Relaxed structures from a DFT study of these cases:
- a Si dangling bond (backed by two N and one O) with Sb in place of the Si near the interface of SiO2 on Si3N4
- a Si dangling bond (backed by two N and one O) near the interface of SiO2 on Si3N4

They can include metastable forms and reference structures, such as a clean host or a free molecule. Learned potentials proposed many of the starting structures, and made any amorphous part.

A periodic cell (H10N81O75SbSi96), relaxed in HSE06:
263
Lattice="11.3 0 0 0 11.3 0 0.0291 0.0511 25.4063" pbc="T T T"
Sb 9.522 2.098 0.149
O 6.297 10.142 0.154
Si 6.877 8.629 0.257
Si 3.222 9.713 0.318
O 10.532 10.603 0.324
O 9.012 5.906 0.356
N 1.792 6.463 0.351
N 10.72 7.871 0.437
O 5.024 5.897 0.787
N 4.199 8.349 0.817
O 11.119 3.005 0.89
N 1.683 9.253 0.882
Si 1.139 2.042 1.063
Si 6.15 4.763 1.087
N 3.776 11.128 1.102
N 8.203 3.046 1.308
Si 3.48 3.82 1.341
Si 5.505 10.9 1.308
Si 10.01 6.621 1.417
N 6.247 1.027 1.657
O 2.556 2.529 1.686
N 5.088 3.504 1.739
N 6.63 7.957 1.835
N 9.148 0.699 1.852
Si 10.593 11.122 1.915
N 11.2 5.514 2.008
Si 1.523 6.127 1.974
Si 7.764 1.561 2.138
N 0.636 0.903 2.216
N 2.711 4.956 2.343
N 7.124 5.273 2.43
Si 5.033 8.403 2.382
Si 1.304 9.183 2.577
Si 5.507 2.149 2.746
Si 8.025 3.87 2.811
N 5.195 10.038 2.817
N 9.148 7.106 2.901
N 10.989 9.756 2.856
Si 3.75 11.01 2.896
Si 7.394 6.912 2.958
H 10.273 9.049 2.97
N 1.477 7.535 3.081
Si 10.968 4.609 3.45
N 7.058 2.537 3.457
H 3.624 6.864 3.467
N 2.372 10.181 3.516
N 4.292 1.254 3.648
N 0.865 3.42 3.741
N 9.482 3.835 3.74
N 4.402 7.466 3.688
Si 0.688 1.691 3.826
Si 2.369 4.23 3.853
H 9.713 1.869 4.102
N 10.446 1.27 4.445
Si 9.651 6.71 4.537
N 11.155 5.987 4.643
N 6.818 7.367 4.581
N 2.408 5.656 4.735
Si 1.337 6.907 4.725
N 1.938 1.135 4.905
N 3.417 3.513 4.999
Si 3.505 1.85 5.111
N 8.434 5.548 5.114
Si 1.877 10.711 5.1
H 7.411 2.459 5.208
Si 5.236 7.19 5.159
Si 9.025 4.013 5.459
N 0.311 10.403 5.675
Si 10.269 0.301 5.78
N 9.256 7.771 5.847
Si 7.779 6.839 5.922
N 8.058 2.706 5.969
Si 3.3 4.976 5.962
N 4.861 5.651 6.021
N 1.85 7.685 6.213
N 3.058 10.133 6.24
N 8.909 10.672 6.276
H 10.846 4.99 6.367
H 5.54 10.658 6.428
N 5.053 8.262 6.551
N 4.162 1.522 6.688
N 10.169 4.295 6.656
Si 3.345 8.513 6.794
Si 9.283 9.076 6.894
Si 4.266 11.12 6.972
N 10.72 0.843 7.318
N 2.276 5.159 7.375
Si 5.785 5.26 7.432
N 6.993 6.544 7.395
Si 0.341 10.63 7.38
Si 7.462 2.481 7.554
N 6.055 3.533 7.654
Si 1.826 6.782 7.741
N 7.682 9.152 7.736
Si 7.968 10.886 7.746
Si 6.317 8.125 7.846
N 6.785 0.861 7.917
N 10.748 9.275 7.952
N 1.62 0.198 8.141
Si 4.669 2.536 8.087
Si 10.247 3.787 8.246
N 0.58 3.148 8.276
N 3.16 7.682 8.325
Si 0.523 1.485 8.41
N 8.921 2.708 8.51
Si 1.952 4.055 8.632
N 4.204 10.834 8.699
N 3.26 3.08 8.883
N 4.899 5.534 8.85
N 0.581 6.942 8.941
Si 5.653 0.361 9.233
N 8.867 11.154 9.184
Si 0.234 8.595 9.298
Si 4.293 7.008 9.437
Si 2.583 10.961 9.43
N 5.612 8.138 9.46
Si 9.402 1.448 9.579
N 10.216 4.854 9.589
H 5.271 4.976 9.609
N 5.085 1.847 9.708
N 1.685 9.54 9.863
N 11.081 1.254 9.968
H 9.372 4.82 10.139
N 1.704 4.824 10.164
Si 0.243 5.733 10.202
N 6.459 10.641 10.295
Si 3.557 2.288 10.414
N 2.4 0.986 10.666
Si 8.044 11.173 10.673
Si 5.866 9.13 10.838
N 10.901 8.672 10.89
N 8.435 1.568 10.976
N 3.86 6.485 11.031
H 8.796 7.03 11.042
Si 2.924 5.015 11.347
Si 0.646 0.848 11.366
Si 1.169 9.202 11.461
N 3.666 3.469 11.709
N 11.167 6.245 11.84
Si 9.971 7.529 11.768
O 7.048 8.737 11.917
N 4.473 9.162 11.91
N 8.704 10.75 12.226
Si 3.763 7.629 12.313
N 0.945 10.667 12.271
N 2.037 8.009 12.398
Si 9.081 1.161 12.484
N 10.785 1.583 12.591
O 2.233 5.413 12.777
O 5.604 4.733 12.936
Si 1.153 6.611 12.931
Si 7.438 9.93 12.993
N 6.09 11.055 13.027
Si 4.526 3.528 13.249
N 9.611 8.159 13.318
Si 4.615 10.233 13.307
H 10.175 8.979 13.513
O 3.267 11.112 13.51
O 5.409 2.235 13.586
O 8.041 1.632 13.665
N 4.658 7.048 13.749
Si 1.706 10.739 13.789
Si 6.51 1.139 13.947
Si 6.01 5.958 13.912
O 7.457 6.748 13.892
Si 0.117 1.876 14.128
O 1.178 3.082 14.197
O 0.84 6.881 14.512
Si 8.412 7.938 14.517
O 0.937 0.567 14.614
O 3.595 3.728 14.608
N 7.571 9.438 14.643
O 1.516 9.424 14.676
N 4.853 9.542 14.893
O 10.254 2.144 15.194
Si 4.522 7.915 15.238
O 6.199 5.161 15.322
Si 2.241 3.289 15.414
O 6.396 0.527 15.461
Si 1.536 8.02 15.453
Si 6.289 10.189 15.622
O 3.054 7.627 15.824
O 9.114 7.762 15.96
O 2.422 1.878 16.247
O 5.636 7.399 16.326
O 1.531 4.368 16.45
Si 6.335 5.971 16.709
Si 10.248 1.984 16.793
O 10.506 5.8 16.835
O 0.833 8.24 16.882
O 8.761 1.543 17.166
Si 9.301 6.794 17.236
O 6.165 9.967 17.235
O 0.094 0.966 17.275
O 7.826 6.102 17.333
Si 1.7 0.898 17.373
Si 0.213 4.666 17.39
O 10.581 3.368 17.515
O 1.974 10.577 17.487
O 5.481 5.129 17.748
Si 1.23 9.251 18.099
O 4.698 2.795 18.385
Si 7.984 1.788 18.549
O 7.289 3.25 18.593
Si 5.849 10.77 18.612
O 6.852 0.698 18.713
O 2.279 1.57 18.732
Si 5.816 3.913 18.739
O 9.66 7.514 18.657
O 11.106 9.691 18.74
O 4.396 0.164 18.756
O 0.596 5.082 18.89
Si 3.842 1.642 19.133
O 2.112 8.404 19.192
Si 9.986 8.843 19.547
O 9.062 1.503 19.712
O 8.572 9.581 19.78
O 6.047 9.84 19.93
O 5.757 4.629 20.179
O 3.849 6.566 20.214
Si 0.757 4.97 20.487
Si 2.518 7.474 20.475
O 3.933 2.104 20.676
O 1.852 3.807 20.72
O 1.325 6.44 20.908
Si 7.378 9.844 20.857
Si 4.85 5.612 21.084
O 10.606 8.742 21.057
Si 8.984 0.985 21.239
O 10.672 4.548 21.285
Si 3.143 3.238 21.509
O 7.679 11.327 21.497
O 10.251 0.06 21.613
O 2.88 8.451 21.725
O 8.988 2.404 22.034
O 4.005 4.536 21.957
O 5.8 6.534 21.984
O 7.27 8.715 22.011
Si 10.845 9.951 22.143
Si 10.06 3.559 22.444
O 1.121 10.252 22.373
O 2.661 2.453 22.809
Si 6.815 7.407 22.878
O 11.284 2.699 23.039
Si 2.19 9.196 22.973
O 8.102 6.486 23.261
O 10.132 9.47 23.507
Si 1.43 2.937 23.702
O 9.325 4.315 23.696
O 1.473 4.615 23.745
O 1.274 8.138 23.797
O 3.689 6.534 24.023
O 3.222 9.814 24.07
Si 8.329 5.383 24.432
N 6.13 7.779 24.402
Si 2.549 5.498 24.595
O 1.519 1.857 24.91
O 6.937 4.753 25.008
Si 4.725 7.149 25.147
Si 9.969 9.279 25.101
O 3.35 4.223 25.198
Si 1.077 7.983 25.39
O 8.448 8.907 25.366

A periodic cell (H10N81O75SbSi96, charge -1, net moment 1 μB), relaxed in HSE06:
263
Lattice="11.3 0 0 0 11.3 0 0.0291 0.0511 25.4063" pbc="T T T"
O 6.319 10.126 0.176
O 9.078 5.837 0.327
N 1.775 6.474 0.346
Si 6.837 8.595 0.259
Si 3.217 9.715 0.322
N 10.701 7.876 0.449
O 10.276 10.598 0.461
O 5.029 5.874 0.727
O 11.213 3.201 0.755
N 4.167 8.335 0.838
N 1.66 9.278 0.859
Si 1.045 2.061 1.036
Si 6.136 4.74 1.059
N 3.792 11.122 1.092
Si 3.441 3.769 1.324
Si 5.527 10.904 1.318
N 8.359 2.827 1.436
Si 10.011 6.606 1.418
N 6.258 1.032 1.642
O 2.502 2.486 1.654
N 5.067 3.484 1.693
N 6.603 7.909 1.832
N 11.215 5.546 2.033
Si 1.537 6.131 1.972
Si 10.401 11.104 2.046
N 0.425 1.001 2.228
Si 7.808 1.392 2.268
N 2.717 4.94 2.328
N 7.145 5.21 2.385
Si 5.025 8.401 2.392
N 8.902 0.24 2.584
Si 1.308 9.194 2.566
Si 5.525 2.149 2.719
Si 8.038 3.786 2.804
N 5.194 10.034 2.82
Si 7.384 6.853 2.941
N 9.128 7.067 2.898
N 11.031 9.741 2.896
Si 3.758 11.023 2.885
N 1.521 7.543 3.074
H 10.318 9.051 3.089
N 7.023 2.531 3.486
Si 10.966 4.631 3.457
H 3.562 6.943 3.5
N 2.369 10.214 3.496
N 4.284 1.267 3.631
N 9.486 3.877 3.737
N 4.393 7.473 3.702
Si 0.621 1.743 3.845
N 0.868 3.458 3.756
Si 2.374 4.245 3.847
H 9.686 1.213 3.853
Si 9.638 6.699 4.541
N 10.419 1.392 4.564
N 6.808 7.312 4.571
N 2.415 5.672 4.732
N 11.159 6.018 4.656
Si 1.34 6.923 4.715
N 1.915 1.161 4.895
N 3.416 3.522 4.998
Si 3.493 1.857 5.089
Si 1.863 10.736 5.081
H 7.399 2.467 5.201
N 8.453 5.532 5.162
Si 5.231 7.18 5.16
Si 9.046 3.976 5.442
N 0.319 10.398 5.701
Si 10.282 0.317 5.808
N 9.233 7.782 5.841
Si 7.773 6.823 5.926
N 8.037 2.716 5.977
Si 3.295 4.978 5.959
N 4.851 5.653 6.038
N 1.856 7.694 6.212
N 3.058 10.147 6.223
H 10.883 4.943 6.341
N 8.921 10.681 6.295
H 5.543 10.669 6.429
N 5.056 8.267 6.548
N 10.206 4.25 6.637
N 4.154 1.53 6.682
Si 3.346 8.527 6.782
Si 9.279 9.079 6.89
Si 4.264 11.13 6.96
N 10.727 0.834 7.356
N 2.271 5.164 7.378
Si 5.78 5.263 7.441
N 6.985 6.55 7.406
Si 0.35 10.623 7.394
Si 7.461 2.49 7.552
N 6.051 3.538 7.674
Si 1.831 6.79 7.735
N 7.679 9.16 7.746
Si 7.972 10.891 7.747
Si 6.314 8.133 7.841
N 6.788 0.865 7.926
N 10.747 9.271 7.967
Si 4.667 2.535 8.079
N 1.631 0.193 8.155
Si 10.257 3.78 8.234
N 0.591 3.142 8.299
N 3.162 7.695 8.322
Si 0.538 1.48 8.427
N 8.923 2.713 8.518
Si 1.957 4.059 8.634
N 4.21 10.834 8.695
N 3.265 3.084 8.887
N 4.893 5.54 8.86
N 0.594 6.946 8.951
Si 5.656 0.363 9.228
N 8.866 11.156 9.193
Si 0.239 8.595 9.304
Si 4.291 7.018 9.434
Si 2.598 10.958 9.435
N 5.61 8.147 9.462
Si 9.41 1.449 9.576
N 10.225 4.856 9.578
H 5.265 4.984 9.619
N 5.085 1.845 9.708
N 1.694 9.54 9.876
N 11.087 1.25 9.984
H 9.372 4.83 10.116
N 1.71 4.824 10.172
Si 0.248 5.733 10.2
N 6.456 10.65 10.307
Si 3.564 2.29 10.411
N 2.41 0.986 10.677
Si 8.043 11.18 10.674
Si 5.864 9.136 10.836
N 10.91 8.673 10.901
N 8.444 1.571 10.984
N 3.861 6.494 11.034
H 8.801 7.033 11.055
Si 2.931 5.021 11.347
Si 0.659 0.846 11.371
Si 1.177 9.203 11.468
N 3.682 3.478 11.706
N 11.173 6.242 11.845
Si 9.981 7.529 11.774
O 7.041 8.735 11.922
N 4.471 9.169 11.916
N 8.704 10.746 12.227
Si 3.767 7.633 12.315
N 0.954 10.666 12.283
N 2.042 8.011 12.41
Si 9.09 1.154 12.486
N 10.79 1.574 12.6
O 2.242 5.415 12.783
O 5.63 4.742 12.929
Si 1.159 6.61 12.935
Si 7.437 9.93 12.992
N 6.091 11.056 13.036
Si 4.552 3.535 13.234
N 9.624 8.162 13.327
Si 4.614 10.238 13.311
H 10.181 8.989 13.51
O 3.269 11.122 13.529
O 5.438 2.245 13.576
O 8.061 1.619 13.682
N 4.668 7.048 13.751
Si 1.708 10.74 13.801
Si 6.024 5.965 13.912
O 7.471 6.755 13.901
Si 6.523 1.139 13.95
Si 0.135 1.875 14.124
O 1.24 3.043 14.14
O 0.846 6.881 14.518
Si 8.424 7.949 14.525
O 0.919 0.551 14.635
O 3.631 3.731 14.602
N 7.575 9.443 14.644
O 1.532 9.422 14.686
N 4.853 9.541 14.893
O 10.303 2.221 15.202
Si 4.528 7.913 15.24
O 6.215 5.163 15.32
Si 2.268 3.282 15.38
O 6.396 0.53 15.465
Si 1.544 8.018 15.46
Si 6.289 10.191 15.618
O 3.062 7.62 15.83
O 9.12 7.78 15.973
O 2.432 1.883 16.24
O 5.643 7.397 16.327
O 1.532 4.374 16.377
Si 6.348 5.972 16.709
Si 10.273 2.026 16.797
O 10.511 5.808 16.824
O 0.84 8.246 16.889
O 8.774 1.6 17.136
Si 9.313 6.805 17.244
O 6.159 9.96 17.229
O 0.1 0.983 17.274
O 7.839 6.109 17.334
Si 1.706 0.909 17.373
Si 0.249 4.69 17.357
O 10.625 3.392 17.548
O 1.97 10.587 17.49
O 5.497 5.125 17.744
Si 1.235 9.257 18.108
O 4.707 2.806 18.401
Si 8 1.793 18.529
O 7.302 3.253 18.61
Si 5.852 10.782 18.597
O 4.402 0.179 18.744
O 6.863 0.705 18.658
O 2.288 1.583 18.728
O 9.675 7.515 18.671
Si 5.83 3.92 18.751
O 0.721 5.135 18.816
O 11.115 9.684 18.766
Si 3.848 1.651 19.144
O 2.137 8.419 19.187
Si 9.988 8.843 19.577
O 9.088 1.462 19.667
O 8.567 9.573 19.782
O 6.048 9.863 19.918
O 5.774 4.646 20.181
O 3.853 6.565 20.21
Si 0.814 4.981 20.419
Si 2.532 7.485 20.475
O 3.942 2.093 20.691
O 1.914 3.829 20.67
O 1.333 6.454 20.887
Si 7.373 9.866 20.856
O 10.707 4.525 21.123
Si 4.856 5.62 21.09
O 10.585 8.754 21.094
Si 8.998 0.997 21.215
O 7.678 0.058 21.468
Si 3.156 3.241 21.52
O 10.248 0.066 21.621
O 2.883 8.458 21.725
O 8.993 2.442 21.952
O 4.033 4.53 21.964
O 5.796 6.563 21.97
O 7.233 8.759 22.02
Si 10.84 9.966 22.183
Si 10.074 3.607 22.332
O 1.126 10.256 22.369
O 2.641 2.466 22.81
Si 6.768 7.456 22.895
O 11.281 2.738 22.955
Si 2.186 9.194 22.98
O 8.053 6.577 23.315
O 9.336 4.521 23.432
O 10.152 9.527 23.566
Si 1.395 2.936 23.706
O 1.448 4.621 23.716
O 1.258 8.139 23.789
O 3.647 6.525 24.009
O 3.227 9.802 24.069
Si 8.354 5.397 24.393
N 6.04 7.816 24.387
Si 2.509 5.493 24.593
O 1.455 1.807 24.878
O 7.004 4.689 25.014
Si 4.672 7.148 25.142
O 3.3 4.208 25.187
Si 9.899 9.273 25.151
O 8.398 8.761 25.282
Sb 9.6 2.368 25.374
Si 1.05 7.996 25.387

A periodic cell (H10N81O75SbSi96, charge -1, net moment 1 μB), relaxed in HSE06:
263
Lattice="11.3 0 0 0 11.3 0 0.0291 0.0511 25.4063" pbc="T T T"
O 0.84 3.364 0.208
O 6.348 10.151 0.15
N 1.831 6.467 0.323
Si 6.91 8.632 0.251
Si 3.249 9.732 0.289
O 10.556 10.596 0.279
O 9.017 5.924 0.354
N 10.754 7.87 0.431
O 5.047 5.954 0.813
N 4.234 8.382 0.809
N 1.713 9.261 0.849
Si 1.353 1.929 0.861
Si 6.139 4.801 1.106
N 3.813 11.124 1.09
N 8.362 2.964 1.307
Si 3.495 3.771 1.278
Si 5.541 10.918 1.286
Si 10.031 6.623 1.403
N 6.242 1.069 1.613
O 2.754 2.364 1.603
N 9.028 0.475 1.842
N 5.109 3.547 1.754
N 6.667 7.962 1.833
Si 1.541 6.087 1.918
Si 10.593 11.163 1.855
N 11.206 5.499 1.991
N 0.527 1.097 2.118
Si 7.784 1.525 2.12
N 2.711 4.895 2.295
N 7.18 5.258 2.416
Si 5.071 8.427 2.364
Si 1.339 9.185 2.533
Si 5.533 2.174 2.725
Si 8.089 3.837 2.747
N 11.053 9.819 2.818
N 5.244 10.059 2.809
Si 7.429 6.904 2.941
N 9.178 7.114 2.899
Si 3.795 11.023 2.876
N 1.499 7.529 3.039
H 10.315 9.139 2.961
N 7.098 2.533 3.429
H 3.621 6.928 3.449
Si 10.991 4.636 3.45
N 2.394 10.206 3.474
N 4.338 1.259 3.654
N 0.887 3.456 3.74
N 9.511 3.855 3.736
N 4.421 7.496 3.673
Si 0.68 1.744 3.761
Si 2.4 4.24 3.823
H 9.699 1.847 4.064
N 10.456 1.288 4.419
Si 9.674 6.726 4.531
N 11.181 6.009 4.643
N 6.836 7.361 4.569
N 2.445 5.675 4.697
Si 1.365 6.92 4.683
N 1.939 1.158 4.845
N 3.434 3.524 4.987
Si 3.514 1.86 5.08
N 8.47 5.564 5.128
Si 5.252 7.203 5.138
Si 1.883 10.736 5.051
H 7.425 2.475 5.179
Si 9.042 4.019 5.437
N 0.325 10.421 5.654
Si 10.286 0.321 5.756
N 9.268 7.794 5.838
Si 3.314 4.989 5.936
Si 7.795 6.851 5.912
N 8.062 2.721 5.953
N 4.872 5.667 6.011
N 1.871 7.696 6.184
N 3.06 10.153 6.211
H 10.883 4.963 6.339
N 8.924 10.695 6.268
H 5.543 10.679 6.417
N 5.066 8.278 6.534
N 10.199 4.275 6.632
N 4.153 1.538 6.678
Si 3.356 8.531 6.765
Si 9.294 9.097 6.878
Si 4.265 11.137 6.952
N 10.736 0.859 7.3
N 2.282 5.171 7.352
Si 5.794 5.277 7.418
N 7.004 6.561 7.388
Si 0.359 10.646 7.355
Si 7.468 2.496 7.536
N 6.06 3.546 7.646
Si 1.837 6.798 7.712
N 7.692 9.171 7.727
Si 7.979 10.904 7.734
Si 6.326 8.142 7.829
N 6.793 0.875 7.906
N 10.762 9.296 7.939
N 1.629 0.21 8.133
Si 4.672 2.547 8.07
Si 10.259 3.793 8.227
N 0.593 3.157 8.278
N 3.169 7.7 8.303
Si 0.531 1.494 8.401
N 8.927 2.721 8.501
Si 1.962 4.072 8.615
N 4.21 10.843 8.684
N 4.906 5.55 8.835
N 3.271 3.1 8.877
N 0.594 6.96 8.922
Si 5.659 0.37 9.217
N 8.87 11.17 9.18
Si 0.245 8.611 9.281
Si 4.298 7.024 9.419
N 5.62 8.153 9.448
Si 2.594 10.972 9.418
Si 9.407 1.464 9.573
N 10.227 4.868 9.567
H 5.274 4.991 9.594
N 5.088 1.855 9.694
N 1.696 9.55 9.855
N 11.086 1.264 9.963
N 1.713 4.842 10.148
H 9.373 4.855 10.103
Si 0.252 5.751 10.18
N 6.463 10.656 10.29
Si 3.562 2.298 10.402
N 2.407 0.995 10.657
Si 8.048 11.187 10.67
Si 5.876 9.14 10.828
N 10.909 8.683 10.877
N 8.445 1.581 10.975
N 3.869 6.493 11.017
H 8.802 7.044 11.027
Si 2.93 5.024 11.334
Si 0.652 0.858 11.36
Si 1.178 9.211 11.449
N 3.661 3.473 11.705
N 11.173 6.257 11.823
Si 9.976 7.542 11.755
O 7.058 8.747 11.909
N 4.484 9.161 11.904
N 8.705 10.762 12.227
Si 3.771 7.63 12.303
N 0.953 10.674 12.263
N 2.045 8.015 12.386
Si 9.085 1.172 12.486
N 10.793 1.591 12.593
O 2.237 5.42 12.764
O 5.593 4.724 12.938
Si 1.157 6.619 12.918
Si 7.447 9.932 12.998
N 6.095 11.053 13.028
Si 4.511 3.523 13.254
N 9.602 8.163 13.308
Si 4.625 10.225 13.305
H 10.177 8.971 13.52
O 3.28 11.107 13.5
O 5.397 2.229 13.588
O 8.033 1.642 13.659
N 4.659 7.043 13.743
Si 1.718 10.741 13.78
Si 6.506 1.138 13.947
Si 6.007 5.95 13.91
O 7.452 6.743 13.878
Si 0.119 1.873 14.137
O 1.153 3.1 14.243
O 0.837 6.89 14.496
Si 8.407 7.929 14.514
O 0.968 0.578 14.604
O 3.581 3.718 14.614
O 1.521 9.426 14.665
N 7.568 9.433 14.653
N 4.855 9.531 14.889
O 10.24 2.088 15.196
Si 4.523 7.903 15.237
O 6.203 5.15 15.316
Si 1.535 8.022 15.446
O 6.394 0.524 15.46
Si 2.235 3.292 15.451
Si 6.275 10.189 15.639
O 3.051 7.618 15.811
O 9.113 7.724 15.948
O 2.42 1.884 16.285
O 5.624 7.371 16.331
O 1.544 4.377 16.49
Si 6.324 5.939 16.719
Si 10.246 1.958 16.8
O 10.517 5.789 16.872
O 0.837 8.247 16.873
O 8.755 1.529 17.174
Si 9.296 6.775 17.244
O 6.097 9.981 17.249
O 0.1 0.949 17.283
O 7.817 6.085 17.337
Si 1.707 0.896 17.416
Si 0.22 4.651 17.438
O 10.582 3.352 17.493
O 1.99 10.574 17.503
O 5.47 5.067 17.734
Si 1.243 9.242 18.106
Si 7.976 1.772 18.558
O 4.663 2.788 18.555
O 7.273 3.229 18.598
O 6.84 0.684 18.702
O 9.649 7.515 18.65
O 11.113 9.68 18.732
Si 5.817 10.772 18.653
O 2.254 1.56 18.785
Si 5.808 3.901 18.792
O 4.377 0.171 18.877
O 0.585 5.021 18.946
O 2.125 8.381 19.181
Si 3.79 1.635 19.293
Si 9.99 8.838 19.546
O 9.057 1.485 19.71
O 8.58 9.581 19.769
O 6.06 9.821 19.945
O 5.809 4.671 20.197
O 3.843 6.53 20.223
Si 2.523 7.452 20.48
Si 0.761 4.947 20.559
O 3.814 2.048 20.845
O 1.856 3.795 20.795
O 1.312 6.445 20.903
Si 7.398 9.832 20.866
O 10.615 8.726 21.045
Si 4.853 5.599 21.116
Si 9.003 0.976 21.245
O 10.663 4.541 21.33
O 7.694 11.316 21.499
O 10.267 11.337 21.588
Si 3.076 3.233 21.705
O 2.904 8.445 21.707
O 9.021 2.387 22.034
O 4.048 4.509 21.99
O 5.794 6.555 21.99
O 7.309 8.694 22.011
Si 10.871 9.938 22.128
O 1.148 10.238 22.325
Si 10.089 3.539 22.501
Si 6.831 7.395 22.886
Si 2.217 9.2 22.955
O 2.625 2.546 23.053
O 11.286 2.698 23.127
O 8.097 6.448 23.268
O 10.154 9.451 23.484
O 1.537 4.725 23.581
O 9.288 4.266 23.726
O 1.289 8.155 23.778
Si 1.338 2.944 24.017
O 3.72 6.576 24.011
O 3.263 9.807 24.043
N 6.155 7.789 24.404
Si 8.33 5.353 24.453
Si 2.565 5.501 24.522
O 1.501 1.341 24.805
O 6.942 4.734 25.048
Si 4.738 7.172 25.141
Si 9.998 9.264 25.08
O 3.434 4.27 25.155
O 8.479 8.883 25.341
Sb 9.392 1.84 25.385
Si 1.111 7.978 25.369
